Relaxed structures: Fm-3m Cu(110) on Pnma Co2Si(100)

6 cells of Cu(110) on 2 of Co2Si(100), with [001] along [001]; the film is strained by −2.2% and −3.3% in the plane and +2.6% along its normal. The learned potential PET-MAD placed the film on the substrate, for up to three pairs of terminations. DFT then relaxed up to 6 Å on each side of the interface, with the rest of the substrate held and the rest of the film rigid, and the same atoms of each slab alone.

The interface (Co40Cu60Si20), relaxed in r2SCAN+rVV10:
120
Lattice="0 6.9824 0 -7.3186 0 0 0 0 38.4" pbc="T T F"
Co -6.405 0.477 7.383
Co -2.746 0.477 7.383
Si -6.402 2.716 7.51
Si -2.743 2.716 7.51
Si -4.576 6.288 7.971
Si -0.916 6.288 7.971
Co -4.572 3.939 8.119
Co -0.913 3.939 8.119
Co -4.575 1.61 8.62
Co -0.915 1.61 8.62
Co -6.405 5.402 8.966
Co -2.745 5.402 8.966
Si -6.403 0.704 9.726
Si -2.744 0.704 9.726
Co -6.404 3.042 9.733
Co -2.745 3.042 9.733
Si -4.573 4.23 10.332
Si -0.914 4.23 10.332
Co -4.575 6.541 10.37
Co -0.916 6.541 10.37
Co -4.574 1.945 11.042
Co -0.915 1.945 11.042
Co -6.404 5.035 11.402
Co -2.745 5.035 11.402
Co -6.404 0.446 12.021
Co -2.745 0.446 12.021
Si -6.403 2.755 12.171
Si -2.744 2.755 12.171
Si -4.574 6.244 12.652
Si -0.915 6.244 12.652
Co -4.574 3.944 12.779
Co -0.915 3.944 12.779
Co -4.582 1.504 13.431
Co -0.908 1.504 13.431
Co -6.405 5.479 13.806
Co -2.744 5.468 13.801
Co -6.404 3.038 14.398
Co -2.745 3.026 14.446
Si -2.744 0.747 14.578
Si -6.405 0.758 14.644
Si -4.586 4.22 15.026
Si -0.905 4.22 15.029
Co -4.576 6.537 15.198
Co -0.913 6.536 15.205
Co -4.625 1.975 15.837
Co -0.865 1.979 15.836
Co -2.744 5.027 16.137
Co -6.407 5.022 16.159
Co -2.743 0.417 16.808
Co -6.408 0.456 16.927
Si -2.744 2.708 17.009
Co -4.566 3.966 17.372
Co -0.927 3.968 17.391
Si -6.401 2.677 17.465
Si -4.564 6.268 17.499
Si -0.932 6.26 17.52
Co -4.437 1.582 18.225
Co -1.039 1.582 18.214
Co -6.395 5.209 18.477
Co -2.765 5.23 18.486
Cu -2.711 3.09 19.429
Cu -2.71 0.291 19.518
Cu -5.156 3.431 19.68
Cu -0.256 3.402 19.677
Cu -0.263 6.896 19.746
Cu -5.14 6.863 19.753
Cu -3.883 5.131 20.839
Cu -1.53 5.135 20.8
Cu -6.361 1.671 20.931
Cu -3.966 1.698 20.966
Cu -1.451 1.697 20.969
Cu -6.373 5.145 20.994
Cu -5.146 3.431 22.245
Cu -2.706 3.438 22.19
Cu -0.27 3.432 22.241
Cu -2.707 6.887 22.163
Cu -0.272 6.892 22.245
Cu -5.144 6.892 22.25
Cu -6.369 1.672 23.508
Cu -3.917 1.67 23.494
Cu -1.498 1.67 23.494
Cu -6.367 5.163 23.539
Cu -3.926 5.166 23.495
Cu -1.49 5.167 23.488
Cu -5.145 3.414 24.804
Cu -2.708 3.423 24.793
Cu -0.272 3.415 24.804
Cu -5.146 6.917 24.809
Cu -2.708 6.905 24.789
Cu -0.271 6.916 24.808
Cu -6.368 1.674 26.1
Cu -3.928 1.674 26.1
Cu -1.489 1.674 26.1
Cu -6.368 5.165 26.1
Cu -3.928 5.165 26.1
Cu -1.489 5.165 26.1
Cu -5.147 3.42 27.368
Cu -2.708 3.42 27.368
Cu -0.268 3.42 27.368
Cu -5.147 6.911 27.368
Cu -2.708 6.911 27.368
Cu -0.268 6.911 27.368
Cu -6.364 1.674 28.636
Cu -3.924 1.674 28.636
Cu -1.485 1.674 28.636
Cu -6.364 5.165 28.636
Cu -3.924 5.165 28.636
Cu -1.485 5.165 28.636
Cu -5.145 3.418 29.947
Cu -2.705 3.418 29.947
Cu -0.266 3.418 29.947
Cu -5.145 6.909 29.947
Cu -2.705 6.909 29.947
Cu -0.266 6.909 29.947
Cu -6.364 1.673 31.137
Cu -3.925 1.673 31.137
Cu -1.485 1.673 31.137
Cu -6.364 5.164 31.137
Cu -3.925 5.164 31.137
Cu -1.485 5.164 31.137

The strained slab of Fm-3m Cu(110) alone (Cu60), relaxed in r2SCAN+rVV10:
60
Lattice="0 6.9824 0 -7.3186 0 0 0 0 25.6" pbc="T T F"
Cu -5.149 3.419 7.064
Cu -2.71 3.419 7.064
Cu -0.271 3.418 7.064
Cu -5.15 6.913 7.064
Cu -2.71 6.913 7.064
Cu -0.271 6.913 7.064
Cu -6.37 5.166 8.249
Cu -3.93 5.166 8.25
Cu -1.49 5.166 8.249
Cu -6.37 1.675 8.253
Cu -3.93 1.675 8.253
Cu -1.491 1.675 8.253
Cu -5.15 3.421 9.569
Cu -2.711 3.422 9.569
Cu -0.271 3.422 9.569
Cu -5.15 6.911 9.569
Cu -2.711 6.91 9.569
Cu -0.271 6.91 9.569
Cu -6.37 1.675 10.849
Cu -3.931 1.675 10.849
Cu -1.491 1.675 10.849
Cu -6.37 5.166 10.85
Cu -3.931 5.166 10.85
Cu -1.491 5.166 10.85
Cu -5.151 3.42 12.143
Cu -2.711 3.42 12.142
Cu -0.272 3.42 12.143
Cu -5.151 6.912 12.143
Cu -2.711 6.912 12.143
Cu -0.272 6.912 12.143
Cu -6.371 1.675 13.438
Cu -3.932 1.675 13.438
Cu -1.492 1.675 13.438
Cu -6.371 5.166 13.438
Cu -3.932 5.166 13.438
Cu -1.492 5.166 13.438
Cu -5.151 3.421 14.706
Cu -2.712 3.421 14.706
Cu -0.272 3.421 14.706
Cu -5.151 6.912 14.706
Cu -2.712 6.912 14.706
Cu -0.272 6.912 14.706
Cu -6.367 1.675 15.974
Cu -3.928 1.675 15.974
Cu -1.488 1.675 15.974
Cu -6.367 5.166 15.974
Cu -3.928 5.166 15.974
Cu -1.488 5.166 15.974
Cu -5.148 3.419 17.285
Cu -2.709 3.419 17.285
Cu -0.269 3.419 17.285
Cu -5.148 6.91 17.285
Cu -2.709 6.91 17.285
Cu -0.269 6.91 17.285
Cu -6.368 1.673 18.475
Cu -3.929 1.673 18.475
Cu -1.489 1.673 18.475
Cu -6.368 5.165 18.475
Cu -3.929 5.165 18.475
Cu -1.489 5.165 18.475

The interface (Co40Cu60Si20), relaxed in r2SCAN+rVV10:
120
Lattice="0 6.9824 0 -7.3186 0 0 0 0 38.4" pbc="T T F"
Co -6.401 5.004 7.21
Co -2.742 5.004 7.21
Co -6.402 0.459 7.782
Co -2.743 0.459 7.782
Si -6.403 2.738 7.788
Si -2.744 2.738 7.788
Si -4.572 6.22 8.123
Si -0.913 6.22 8.123
Co -4.573 3.953 8.475
Co -0.914 3.953 8.475
Co -4.573 1.607 8.957
Co -0.914 1.607 8.957
Co -6.403 5.461 9.421
Co -2.744 5.461 9.421
Si -6.402 0.756 10.133
Si -2.743 0.756 10.133
Co -6.404 3.062 10.076
Co -2.745 3.062 10.076
Si -4.574 4.227 10.712
Si -0.914 4.227 10.712
Co -4.574 6.537 10.742
Co -0.915 6.537 10.742
Co -4.575 1.944 11.4
Co -0.915 1.944 11.4
Co -6.404 5.034 11.795
Co -2.744 5.034 11.795
Co -6.404 0.453 12.408
Co -2.744 0.453 12.408
Si -6.404 2.753 12.535
Si -2.744 2.753 12.535
Si -4.574 6.244 13.027
Si -0.915 6.244 13.027
Co -4.583 3.947 13.174
Co -0.906 3.946 13.173
Co -4.56 1.531 13.783
Co -0.929 1.531 13.783
Co -6.404 5.425 14.179
Co -2.744 5.44 14.195
Si -6.404 0.721 14.825
Co -6.404 3.015 14.844
Co -2.744 3.042 14.776
Si -2.744 0.758 14.955
Si -4.558 4.199 15.468
Si -0.931 4.199 15.468
Co -4.565 6.527 15.478
Co -0.924 6.527 15.479
Co -4.507 1.968 16.203
Co -0.982 1.968 16.203
Co -2.744 5.028 16.629
Co -6.404 5.057 16.55
Co -6.404 0.436 17.01
Co -2.745 0.417 17.215
Si -6.404 2.708 17.314
Si -4.626 6.163 17.695
Si -0.864 6.164 17.695
Si -2.744 2.649 17.753
Co -4.628 3.916 17.925
Co -0.861 3.916 17.925
Co -4.746 1.365 18.535
Co -0.743 1.364 18.536
Cu -6.401 6.488 19.492
Cu -6.402 3.018 19.691
Cu -3.939 6.377 19.855
Cu -1.542 6.375 19.858
Cu -3.913 3.058 19.993
Cu -1.572 3.059 19.993
Cu -5.193 1.206 21.018
Cu -0.291 1.208 21.019
Cu -2.742 1.183 21.059
Cu -5.208 4.754 21.07
Cu -0.276 4.752 21.074
Cu -2.743 4.758 21.237
Cu -6.402 2.965 22.335
Cu -3.967 2.95 22.425
Cu -1.518 2.949 22.426
Cu -6.402 6.48 22.353
Cu -3.973 6.49 22.416
Cu -1.512 6.489 22.417
Cu -5.196 1.23 23.664
Cu -2.743 1.226 23.697
Cu -0.29 1.23 23.665
Cu -5.189 4.719 23.663
Cu -2.743 4.721 23.713
Cu -0.297 4.719 23.664
Cu -6.403 2.978 24.962
Cu -3.968 2.972 24.976
Cu -1.52 2.972 24.976
Cu -6.403 6.462 24.964
Cu -3.966 6.47 24.973
Cu -1.521 6.47 24.974
Cu -5.183 1.23 26.271
Cu -2.744 1.23 26.271
Cu -0.304 1.23 26.271
Cu -5.183 4.721 26.271
Cu -2.744 4.721 26.271
Cu -0.304 4.721 26.271
Cu -6.402 2.976 27.539
Cu -3.963 2.976 27.539
Cu -1.523 2.976 27.539
Cu -6.402 6.467 27.539
Cu -3.963 6.467 27.539
Cu -1.523 6.467 27.539
Cu -5.179 1.23 28.807
Cu -2.74 1.23 28.807
Cu -0.3 1.23 28.807
Cu -5.179 4.721 28.807
Cu -2.74 4.721 28.807
Cu -0.3 4.721 28.807
Cu -6.4 2.974 30.118
Cu -3.96 2.974 30.118
Cu -1.521 2.974 30.118
Cu -6.4 6.466 30.118
Cu -3.96 6.466 30.118
Cu -1.521 6.466 30.118
Cu -5.18 1.229 31.308
Cu -2.74 1.229 31.308
Cu -0.301 1.229 31.308
Cu -5.18 4.72 31.308
Cu -2.74 4.72 31.308
Cu -0.301 4.72 31.308

The interface (Co40Cu60Si20), relaxed in r2SCAN+rVV10:
120
Lattice="0 6.9824 0 -7.3186 0 0 0 0 38.4" pbc="T T F"
Co -4.568 1.783 7.221
Co -0.908 1.783 7.221
Co -6.397 5.115 7.543
Co -2.738 5.115 7.543
Si -6.4 2.857 8.076
Si -2.74 2.857 8.076
Co -6.402 0.519 8.295
Co -2.743 0.519 8.295
Si -4.572 6.232 8.415
Si -0.913 6.232 8.415
Co -4.571 3.977 8.834
Co -0.912 3.977 8.834
Co -4.573 1.551 9.502
Co -0.913 1.551 9.502
Co -6.407 5.492 9.825
Co -2.747 5.492 9.825
Co -6.405 3.064 10.438
Co -2.745 3.064 10.438
Si -6.403 0.76 10.639
Si -2.744 0.76 10.639
Si -4.574 4.223 11.098
Si -0.915 4.223 11.098
Co -4.575 6.527 11.203
Co -0.916 6.527 11.203
Co -4.575 1.975 11.862
Co -0.916 1.975 11.862
Co -6.406 5.023 12.218
Co -2.746 5.023 12.218
Co -6.404 0.453 12.86
Co -2.744 0.453 12.86
Si -6.404 2.753 12.987
Si -2.744 2.753 12.987
Si -4.574 6.246 13.457
Si -0.916 6.246 13.457
Co -4.577 3.948 13.621
Co -0.913 3.948 13.621
Co -4.561 1.531 14.239
Co -0.929 1.531 14.239
Co -6.405 5.44 14.619
Co -2.745 5.458 14.609
Si -6.405 0.752 15.308
Co -6.405 3.049 15.272
Co -2.746 3.058 15.258
Si -2.745 0.761 15.424
Si -4.578 4.204 15.923
Si -0.914 4.204 15.922
Co -4.575 6.527 15.907
Co -0.917 6.526 15.909
Co -4.598 1.958 16.662
Co -0.894 1.959 16.661
Co -2.746 5.074 17.026
Co -6.405 5.022 17.061
Co -6.406 0.389 17.498
Si -2.746 2.82 17.616
Co -2.745 0.491 17.709
Si -6.407 2.791 17.783
Si -4.549 6.185 18.085
Si -0.943 6.183 18.089
Co -4.538 3.875 18.462
Co -0.956 3.876 18.463
Cu -4.942 1.4 19.172
Cu -0.561 1.399 19.169
Cu -2.751 5.467 19.625
Cu -2.752 2.107 19.828
Cu -5.259 5.524 20.094
Cu -0.244 5.518 20.104
Cu -6.415 3.209 20.305
Cu -6.416 0.473 21.033
Cu -4.029 3.741 21.037
Cu -1.487 3.743 21.041
Cu -3.958 0.327 21.11
Cu -1.557 0.324 21.105
Cu -5.202 2.106 22.331
Cu -0.321 2.103 22.329
Cu -2.764 5.508 22.306
Cu -2.761 2.078 22.395
Cu -5.222 5.545 22.438
Cu -0.309 5.548 22.445
Cu -3.981 0.316 23.644
Cu -1.55 0.318 23.644
Cu -6.424 0.355 23.632
Cu -6.424 3.788 23.632
Cu -3.981 3.809 23.65
Cu -1.548 3.808 23.65
Cu -5.201 2.064 24.935
Cu -2.766 2.061 24.948
Cu -0.331 2.064 24.935
Cu -5.212 5.554 24.944
Cu -2.765 5.556 24.935
Cu -0.32 5.554 24.946
Cu -6.425 0.318 26.238
Cu -3.986 0.318 26.238
Cu -1.546 0.318 26.238
Cu -6.425 3.809 26.238
Cu -3.986 3.809 26.238
Cu -1.546 3.809 26.238
Cu -5.205 2.064 27.506
Cu -2.765 2.064 27.506
Cu -0.326 2.064 27.506
Cu -5.205 5.555 27.506
Cu -2.765 5.555 27.506
Cu -0.326 5.555 27.506
Cu -6.421 0.318 28.773
Cu -3.982 0.318 28.773
Cu -1.542 0.318 28.773
Cu -6.421 3.809 28.773
Cu -3.982 3.809 28.773
Cu -1.542 3.809 28.773
Cu -5.202 2.062 30.084
Cu -2.763 2.062 30.084
Cu -0.323 2.062 30.084
Cu -5.202 5.553 30.084
Cu -2.763 5.553 30.084
Cu -0.323 5.553 30.084
Cu -6.422 0.317 31.274
Cu -3.982 0.317 31.274
Cu -1.543 0.317 31.274
Cu -6.422 3.808 31.274
Cu -3.982 3.808 31.274
Cu -1.543 3.808 31.274
